Relaxed crystal structures

Mn2SnSiO6 (Cmmm), relaxed in r2SCAN+U+rVV10:
{"group": "Cmmm", "cell": {"a": 6.689, "b": 10.206, "c": 3.266}, "sites": [["Mn", "4e", 0.25, 0.25, 0], ["Sn", "2c", 0.5, 0, 0.5], ["Si", "2d", 0, 0, 0.5], ["O", "4i", 0, 0.373, 0], ["O", "8q", 0.1813, 0.1153, 0.5]]}

Mn2SnSiO6 (Pnma), relaxed in r2SCAN+U+rVV10:
{"group": "Pbnm", "cell": {"a": 4.816, "b": 10.489, "c": 9.381}, "sites": [["Mn", "8d", 0.9588, 0.6251, 0.4447], ["Sn", "4c", 0.9536, 0.907, 0.25], ["Si", "4c", 0.3958, 0.7137, 0.25], ["O", "4c", 0.7315, 0.7226, 0.25], ["O", "4c", 0.2878, 0.5665, 0.25], ["O", "8d", 0.2339, 0.7879, 0.1178], ["O", "8d", 0.7367, 0.9571, 0.0834]]}

Mn2SnSiO6 (P-1), relaxed in r2SCAN+U+rVV10:
{"group": "P-1", "cell": {"a": 5.697, "b": 6.14, "c": 8.256, "alpha": 87.14, "beta": 66.76, "gamma": 66.55}, "sites": [["Sn", "1a", 0, 0, 0], ["Sn", "1c", 0, 0.5, 0], ["Mn", "2i", 0.3075, 0.6148, 0.217], ["Mn", "2i", 0.4042, 0.2196, 0.6077], ["Si", "2i", 0.0355, 0.2176, 0.3601], ["O", "2i", 0.0658, 0.0026, 0.2315], ["O", "2i", 0.026, 0.4516, 0.2473], ["O", "2i", 0.2894, 0.1428, 0.4218], ["O", "2i", 0.7332, 0.321, 0.531], ["O", "2i", 0.2675, 0.1658, 0.8832], ["O", "2i", 0.7073, 0.3565, 0.0594]]}

Mn2SnSiO6 (I41/acd), relaxed in r2SCAN+U+rVV10:
{"group": "I4_1/acd", "origin": 2, "cell": {"a": 12.061, "c": 12.528}, "sites": [["Mn", "16e", 0.124, 0, 0.25], ["Mn", "8b", 0, 0.25, 0.125], ["Mn", "8a", 0, 0.25, 0.375], ["Sn", "16c", 0, 0, 0], ["Si", "16e", 0.378, 0, 0.25], ["O", "32g", 0.9622, 0.0428, 0.1571], ["O", "32g", 0.1575, 0.9553, 0.0515], ["O", "32g", 0.0661, 0.1508, 0.9907]]}

Mn2SnSiO6 (I-42d), relaxed in r2SCAN+U+rVV10:
{"group": "I-42d", "cell": {"a": 12.256, "c": 12.074}, "sites": [["Mn", "8d", 0.1276, 0.25, 0.125], ["Mn", "8d", 0.6209, 0.25, 0.125], ["Mn", "8d", 0.8737, 0.25, 0.125], ["Mn", "8c", 0, 0, 0.2407], ["Sn", "16e", 0.0099, 0.2641, 0.8863], ["Si", "8d", 0.3777, 0.25, 0.125], ["Si", "4a", 0, 0, 0], ["Si", "4b", 0, 0, 0.5], ["O", "16e", 0.9848, 0.3321, 0.0358], ["O", "16e", 0.1612, 0.2453, 0.9464], ["O", "16e", 0.0641, 0.4186, 0.8351], ["O", "16e", 0.0364, 0.2161, 0.7244], ["O", "16e", 0.8499, 0.2948, 0.8442], ["O", "16e", 0.9688, 0.103, 0.9194]]}

Mn2SnSiO6 (Pm), relaxed in r2SCAN+U+rVV10:
{"group": "Pm", "cell": {"a": 4.87, "b": 6.294, "c": 30.749, "beta": 89.91}, "sites": [["Sn", "2c", 0.5, 0.2466, 0], ["Sn", "1b", 0.0248, 0.5, 0.0697], ["Sn", "1b", -0.0094, 0.5, 0.769], ["Sn", "2c", 0.497, 0.252, 0.8467], ["Sn", "1a", -0.0009, 0, 0.9226], ["Sn", "1b", -0.0032, 0.5, 0.924], ["Mn", "1a", 0.4744, 0, 0.0888], ["Mn", "2c", 0.0286, 0.2484, 0.1697], ["Mn", "1b", 0.5109, 0.5, 0.2444], ["Mn", "1a", 0.013, 0, 0.2657], ["Mn", "2c", 0.5279, 0.25, 0.3405], ["Mn", "1b", 0.0434, 0.5, 0.4153], ["Mn", "1a", 0.5429, 0, 0.4368], ["Mn", "2c", 0.0261, 0.2501, 0.5116], ["Mn", "1b", 0.5107, 0.5, 0.5862], ["Mn", "1a", 0.0031, 0, 0.6078], ["Mn", "2c", 0.5144, 0.2543, 0.681], ["Mn", "1a", 0.5731, 0, 0.7662], ["Si", "1b", 0.6045, 0.5, 0.136], ["Si", "1a", 0.457, 0, 0.2024], ["Si", "1b", 0.9546, 0.5, 0.3073], ["Si", "1a", 0.1007, 0, 0.3737], ["Si", "1b", 0.5996, 0.5, 0.4783], ["Si", "1a", 0.4511, 0, 0.5448], ["Si", "1b", 0.9511, 0.5, 0.6511], ["Si", "1a", 0.0897, 0, 0.7127], ["O", "1a", 0.6866, 0, 0.0306], ["O", "1b", 0.7242, 0.5, 0.0259], ["O", "2c", 0.257, 0.2533, 0.0556], ["O", "2c", 0.7616, 0.2978, 0.1126], ["O", "1b", 0.2712, 0.5, 0.137], ["O", "1a", 0.3215, 0, 0.153], ["O", "1b", 0.7355, 0.5, 0.1857], ["O", "1a", 0.7893, 0, 0.2018], ["O", "2c", 0.3152, 0.2078, 0.2256], ["O", "2c", 0.8146, 0.2918, 0.2842], ["O", "1b", 0.287, 0.5, 0.3085], ["O", "1a", 0.2391, 0, 0.3244], ["O", "1b", 0.8165, 0.5, 0.3567], ["O", "1a", 0.7683, 0, 0.3726], ["O", "2c", 0.2409, 0.2081, 0.3969], ["O", "2c", 0.7403, 0.2918, 0.4552], ["O", "1b", 0.2673, 0.5, 0.4794], ["O", "1a", 0.3149, 0, 0.4954], ["O", "1b", 0.7372, 0.5, 0.5277], ["O", "1a", 0.7838, 0, 0.5439], ["O", "2c", 0.3108, 0.2086, 0.5678], ["O", "2c", 0.8098, 0.2942, 0.6274], ["O", "1b", 0.2824, 0.5, 0.6496], ["O", "1a", 0.242, 0, 0.6644], ["O", "1b", 0.8161, 0.5, 0.7014], ["O", "1a", 0.7609, 0, 0.7057], ["O", "2c", 0.2099, 0.2209, 0.7344], ["O", "2c", 0.7505, 0.2672, 0.7915], ["O", "1b", 0.2758, 0.5, 0.8164], ["O", "1a", 0.3123, 0, 0.818], ["O", "1a", 0.7075, 0, 0.875], ["O", "1b", 0.6966, 0.5, 0.8752], ["O", "2c", 0.1994, 0.254, 0.8946], ["O", "2c", 0.7956, 0.2494, 0.9518], ["O", "1a", 0.2927, 0, 0.9704], ["O", "1b", 0.2898, 0.5, 0.9737]]}

Mn2SnSiO6 (Pna21), relaxed in r2SCAN+U+rVV10:
{"group": "Pna2_1", "cell": {"a": 5.258, "b": 9.182, "c": 9.841}, "sites": [["Sn", "4a", 0.1903, 0.1528, 0.572], ["Mn", "4a", 0.6949, 0.0212, 0.7779], ["Mn", "4a", 0.7807, 0.1518, 0.2985], ["Si", "4a", 0.0854, 0.1669, 0.0103], ["O", "4a", 0.967, 0.3071, 0.431], ["O", "4a", 0.5162, 0.5124, 0.4428], ["O", "4a", 0.6342, 0.9966, 0.1814], ["O", "4a", 0.1106, 0.1585, 0.1743], ["O", "4a", 0.8641, 0.1791, 0.6709], ["O", "4a", 0.3722, 0.2123, 0.9572]]}

Mn2SnSiO6 (P21/c), relaxed in r2SCAN+U+rVV10:
{"group": "P2_1/c", "cell": {"a": 9.618, "b": 9.252, "c": 5.397, "beta": 93.18}, "sites": [["Sn", "4e", 0.9815, 0.8325, 0.984], ["Mn", "4e", 0.2918, 0.8584, 0.064], ["Mn", "4e", 0.2135, -0.0061, 0.531], ["Si", "4e", 0.5443, 0.8368, 0.7242], ["O", "4e", 0.3735, 0.8413, 0.7166], ["O", "4e", 0.6187, 0.991, 0.7106], ["O", "4e", 0.5916, 0.7607, -0.0097], ["O", "4e", 0.1144, 0.8189, 0.3137], ["O", "4e", 0.1214, 0.1725, 0.3518], ["O", "4e", 0.1238, -0.008, 0.8816]]}

Mn2SnSiO6 (P-1), relaxed in r2SCAN+U+rVV10:
{"group": "P-1", "cell": {"a": 19.279, "b": 9.252, "c": 5.351, "alpha": 89.8, "beta": 87.47, "gamma": 85.2}, "sites": [["Mn", "2i", 0.028, 0.3166, 0.9947], ["Mn", "2i", 0.0219, 0.836, 0.497], ["Mn", "2i", 0.2776, 0.6477, 0.9947], ["Mn", "2i", 0.2714, 0.4329, 0.4887], ["Mn", "2i", 0.2367, 0.7969, 0.4723], ["Mn", "2i", 0.237, 0.2838, 0.9715], ["Mn", "2i", 0.4993, 0.9001, 0.7499], ["Mn", "2i", 0.5002, 0.7488, 0.2507], ["Sn", "2i", 0.1282, 0.6398, 0.9747], ["Sn", "2i", 0.1372, 0.1396, 0.4876], ["Sn", "2i", 0.1158, 0.4775, 0.4771], ["Sn", "2i", 0.1241, 0.9752, 0.99], ["Si", "2i", 0.3545, 0.9438, 0.1206], ["Si", "2i", 0.3539, 0.1078, 0.6187], ["Si", "2i", 0.4017, 0.6041, 0.6129], ["Si", "2i", 0.4017, 0.4274, 0.1142], ["O", "2i", 0.0648, 0.6445, 0.6752], ["O", "2i", 0.0647, 0.8105, 0.1231], ["O", "2i", 0.0641, 0.5031, 0.1544], ["O", "2i", 0.0677, 0.1398, 0.1966], ["O", "2i", 0.0659, 0.3102, 0.624], ["O", "2i", 0.068, 0.0048, 0.67], ["O", "2i", 0.1882, 0.6148, 0.291], ["O", "2i", 0.186, 0.4748, 0.7784], ["O", "2i", 0.1844, 0.9688, 0.2975], ["O", "2i", 0.1842, 0.1225, 0.8158], ["O", "2i", 0.1901, 0.7941, 0.8393], ["O", "2i", 0.1879, 0.3099, 0.3339], ["O", "2i", 0.3166, 0.623, 0.6301], ["O", "2i", 0.3167, 0.4386, 0.1284], ["O", "2i", 0.3208, 0.7949, 0.1924], ["O", "2i", 0.3179, 0.2669, 0.6857], ["O", "2i", 0.3292, 0.0001, 0.8455], ["O", "2i", 0.328, 0.0595, 0.3449], ["O", "2i", 0.4264, 0.5293, 0.8783], ["O", "2i", 0.4264, 0.4941, 0.3782], ["O", "2i", 0.4404, 0.7485, 0.5702], ["O", "2i", 0.4405, 0.2699, 0.0702], ["O", "2i", 0.4393, 0.9263, 0.1007], ["O", "2i", 0.4388, 0.0969, 0.5971]]}

Mn2SnSiO6 (I212121), relaxed in r2SCAN+U+rVV10:
{"group": "I2_12_12_1", "cell": {"a": 6.62, "b": 7.221, "c": 19.276}, "sites": [["Mn", "4a", 0.2466, 0, 0.25], ["Mn", "4b", 0.25, 0.9845, 0], ["Mn", "4c", 0, 0.25, 0.3659], ["Mn", "4c", 0, 0.25, 0.6413], ["Sn", "4a", 0.7676, 0, 0.25], ["Sn", "4c", 0, 0.25, 0.1014], ["Si", "4b", 0.25, 0.5802, 0], ["Si", "4c", 0, 0.25, 0.8687], ["O", "8d", 0.0118, 0.453, 0.1743], ["O", "8d", 0.0338, 0.4353, 0.8208], ["O", "8d", 0.0512, 0.4564, 0.0222], ["O", "8d", 0.2001, 0.1971, 0.9145], ["O", "8d", 0.224, 0.2731, 0.5646], ["O", "8d", 0.2474, 0.2502, 0.2919]]}

Mg2GeSiO6 (I41/acd), no spin, relaxed in r2SCAN+U+rVV10:
{"group": "I4_1/acd", "origin": 2, "cell": {"a": 11.524, "c": 11.958}, "sites": [["Mg", "16e", 0.1249, 0, 0.25], ["Mg", "8b", 0, 0.25, 0.125], ["Mg", "8a", 0, 0.25, 0.375], ["Ge", "16c", 0, 0, 0], ["Si", "16e", 0.3781, 0, 0.25], ["O", "32g", 0.9668, 0.0431, 0.1533], ["O", "32g", 0.1535, 0.9597, 0.0517], ["O", "32g", 0.0583, 0.1447, 0.9877]]}

Mg2GeSiO6 (I212121), no spin, relaxed in r2SCAN+U+rVV10:
{"group": "I2_12_12_1", "cell": {"a": 6.296, "b": 6.864, "c": 18.202}, "sites": [["Mg", "4a", 0.2414, 0, 0.25], ["Mg", "4b", 0.25, 0.9947, 0], ["Mg", "4c", 0, 0.25, 0.3622], ["Mg", "4c", 0, 0.25, 0.6461], ["Ge", "4a", 0.7672, 0, 0.25], ["Ge", "4c", 0, 0.25, 0.1053], ["Si", "4b", 0.25, 0.5867, 0], ["Si", "4c", 0, 0.25, 0.8672], ["O", "8d", 0.0167, 0.4498, 0.1746], ["O", "8d", 0.0277, 0.4484, 0.8189], ["O", "8d", 0.0452, 0.4548, 0.0245], ["O", "8d", 0.215, 0.1991, 0.9135], ["O", "8d", 0.2245, 0.2569, 0.5679], ["O", "8d", 0.2443, 0.2593, 0.2853]]}
